Relaxed surfaces of Sm2Sn2O7 (Fd-3m)

Miller indices refer to the conventional cell with roughly a = 10.5 Å. A slab's termination, or an adsorbate's site, needn't be the most stable one. Unless it was free, the lattice is the bulk crystal's, which may come from another functional.

A (110) slab (28 O, 8 Sm and 8 Sn atoms), relaxed in r2SCAN:
44
Lattice="7.4431 0 0 0 10.5261 0 0 0 22.9031" pbc="T T F"
Sn 1.861 2.707 7.69
Sm 5.582 2.143 7.907
O 0.296 1.437 8.055
O 3.426 1.437 8.055
O 4.846 9.437 8.142
O 6.318 9.437 8.142
O 5.582 3.832 9.284
Sn 3.737 10.495 9.509
Sn 7.428 10.495 9.509
O 1.861 3.543 9.578
O 1.861 9.727 9.583
O 1.861 6.468 9.716
O 5.582 6.694 9.72
O 5.582 0.99 9.752
Sm 3.752 5.325 9.879
Sm 7.413 5.325 9.879
O 0.282 1.327 11.06
O 3.44 1.327 11.06
O 4.003 9.191 11.124
O 7.161 9.191 11.124
Sm 1.861 7.922 11.356
Sn 5.582 7.85 11.419
Sn 1.861 2.587 11.485
Sm 5.582 2.659 11.547
O 0.282 3.928 11.78
O 3.44 3.928 11.78
O 4.004 6.59 11.844
O 7.161 6.59 11.844
Sm 0.03 0.062 13.025
Sm 3.691 0.062 13.025
O 5.582 1.205 13.187
O 1.861 1.431 13.183
O 1.861 6.253 13.151
O 5.582 4.464 13.32
O 5.582 8.806 13.325
Sn 0.015 5.232 13.394
Sn 3.706 5.232 13.394
O 1.861 9.095 13.619
O 1.125 4.174 14.761
O 2.597 4.174 14.761
O 4.017 6.7 14.848
O 7.147 6.7 14.848
Sm 1.861 7.406 14.996
Sn 5.582 7.97 15.214

A (110) slab with OH added as an adsorbate (1 H, 29 O, 8 Sm and 8 Sn atoms, net moment 1 μB), relaxed in r2SCAN with the first 28 atoms held:
46
Lattice="7.4431 0 0 0 10.5261 0 0 0 22.9031" pbc="T T F"
Sn 1.861 2.707 6.44
Sm 5.582 2.143 6.657
O 0.296 1.437 6.805
O 3.426 1.437 6.805
O 4.846 9.437 6.892
O 6.318 9.437 6.892
O 5.582 3.832 8.034
O 1.861 3.543 8.328
O 1.861 9.727 8.333
Sn 3.737 10.495 8.259
Sn 7.428 10.495 8.259
O 5.582 0.99 8.502
O 1.861 6.468 8.466
O 5.582 6.694 8.47
Sm 3.752 5.325 8.629
Sm 7.413 5.325 8.629
O 0.282 1.327 9.81
O 3.44 1.327 9.81
O 4.003 9.191 9.874
O 7.161 9.191 9.874
Sm 1.861 7.922 10.106
Sn 1.861 2.587 10.235
Sn 5.582 7.85 10.169
Sm 5.582 2.659 10.297
O 0.282 3.928 10.53
O 3.44 3.928 10.53
O 4.004 6.59 10.594
O 7.161 6.59 10.594
Sm 0.001 0.059 11.751
Sm 3.653 0.026 11.928
O 5.55 1.212 11.944
O 1.837 1.474 11.964
O 1.904 6.151 11.991
O 5.61 4.461 12.104
Sn 0.034 5.28 12.123
Sn 3.754 5.261 12.116
O 5.615 8.733 12.105
O 1.727 9.045 12.114
O 1.26 3.922 13.498
O 2.573 3.954 13.531
O 4.032 6.62 13.635
O 7.278 6.599 13.657
Sm 1.982 7.659 13.749
Sn 5.658 7.898 14.004
O 3.276 9.581 14.19
H 3.727 9.905 14.973

A (110) slab (28 O, 8 Sm and 8 Sn atoms), relaxed in r2SCAN with the first 28 atoms held:
44
Lattice="7.4431 0 0 0 10.5261 0 0 0 22.9031" pbc="T T F"
Sn 1.861 2.707 6.44
Sm 5.582 2.143 6.657
O 0.296 1.437 6.805
O 3.426 1.437 6.805
O 4.846 9.437 6.892
O 6.318 9.437 6.892
O 5.582 3.832 8.034
O 1.861 3.543 8.328
O 1.861 9.727 8.333
Sn 3.737 10.495 8.259
Sn 7.428 10.495 8.259
O 5.582 0.99 8.502
O 1.861 6.468 8.466
O 5.582 6.694 8.47
Sm 3.752 5.325 8.629
Sm 7.413 5.325 8.629
O 0.282 1.327 9.81
O 3.44 1.327 9.81
O 4.003 9.191 9.874
O 7.161 9.191 9.874
Sm 1.861 7.922 10.106
Sn 1.861 2.587 10.235
Sn 5.582 7.85 10.169
Sm 5.582 2.659 10.297
O 0.282 3.928 10.53
O 3.44 3.928 10.53
O 4.004 6.59 10.594
O 7.161 6.59 10.594
Sm 0.025 0.043 11.772
Sm 3.677 0.048 11.775
O 1.855 6.261 11.828
O 5.574 1.199 11.939
O 1.84 1.426 11.935
O 5.585 4.453 12.06
Sn 3.702 5.231 12.129
Sn 7.442 5.257 12.14
O 5.543 8.799 12.077
O 1.843 9.075 12.364
O 2.486 4.027 13.281
O 3.961 6.638 13.629
O 7.059 6.724 13.571
O 1.298 4.743 13.743
Sm 1.793 7.331 13.748
Sn 5.494 7.965 13.965

A (110) slab (28 O, 8 Sm and 8 Sn atoms), relaxed in HSE06+D4 with the first 28 atoms held:
44
Lattice="7.4431 0 0 0 10.5261 0 0 0 22.9031" pbc="T T F"
Sn 1.861 2.707 6.44
Sm 5.582 2.143 6.657
O 0.296 1.437 6.805
O 3.426 1.437 6.805
O 4.846 9.437 6.892
O 6.318 9.437 6.892
O 5.582 3.832 8.034
O 1.861 3.543 8.328
O 1.861 9.727 8.333
Sn 3.737 10.495 8.259
Sn 7.428 10.495 8.259
O 5.582 0.99 8.502
O 1.861 6.468 8.466
O 5.582 6.694 8.47
Sm 3.752 5.325 8.629
Sm 7.413 5.325 8.629
O 0.282 1.327 9.81
O 3.44 1.327 9.81
O 4.003 9.191 9.874
O 7.161 9.191 9.874
Sm 1.861 7.922 10.106
Sn 1.861 2.587 10.235
Sn 5.582 7.85 10.169
Sm 5.582 2.659 10.297
O 0.282 3.928 10.53
O 3.44 3.928 10.53
O 4.004 6.59 10.594
O 7.161 6.59 10.594
Sm 0.026 0.046 11.751
Sm 3.677 0.051 11.755
O 1.855 6.256 11.8
O 5.575 1.19 11.914
O 1.841 1.42 11.917
O 5.585 4.464 12.044
Sn 3.702 5.231 12.11
Sn 7.44 5.256 12.119
O 5.542 8.797 12.062
O 1.842 9.071 12.331
O 2.477 4.041 13.248
O 7.064 6.724 13.538
O 3.957 6.637 13.597
O 1.298 4.738 13.699
Sm 1.794 7.323 13.701
Sn 5.495 7.948 13.934

A (110) slab with OH added as an adsorbate (1 H, 29 O, 8 Sm and 8 Sn atoms, net moment 1 μB), relaxed in HSE06+D4 with the first 28 atoms held:
46
Lattice="7.4431 0 0 0 10.5261 0 0 0 22.9031" pbc="T T F"
Sn 1.861 2.707 6.44
Sm 5.582 2.143 6.657
O 0.296 1.437 6.805
O 3.426 1.437 6.805
O 4.846 9.437 6.892
O 6.318 9.437 6.892
O 5.582 3.832 8.034
O 1.861 3.543 8.328
O 1.861 9.727 8.333
Sn 3.737 10.495 8.259
Sn 7.428 10.495 8.259
O 5.582 0.99 8.502
O 1.861 6.468 8.466
O 5.582 6.694 8.47
Sm 3.752 5.325 8.629
Sm 7.413 5.325 8.629
O 0.282 1.327 9.81
O 3.44 1.327 9.81
O 4.003 9.191 9.874
O 7.161 9.191 9.874
Sm 1.861 7.922 10.106
Sn 1.861 2.587 10.235
Sn 5.582 7.85 10.169
Sm 5.582 2.659 10.297
O 0.282 3.928 10.53
O 3.44 3.928 10.53
O 4.004 6.59 10.594
O 7.161 6.59 10.594
Sm 3.72 0.06 11.73
Sm 0.071 0.028 11.903
O 5.614 1.2 11.919
O 1.885 1.467 11.942
O 1.818 6.141 11.97
O 5.554 4.472 12.085
Sn 3.689 5.282 12.103
Sn 7.41 5.261 12.096
O 5.547 8.724 12.087
O 1.996 9.047 12.09
O 1.162 3.95 13.493
O 2.457 3.932 13.474
O 3.882 6.602 13.623
O 7.138 6.608 13.607
Sm 1.737 7.653 13.708
Sn 5.513 7.88 13.973
O 0.447 9.565 14.157
H 7.441 9.881 14.941
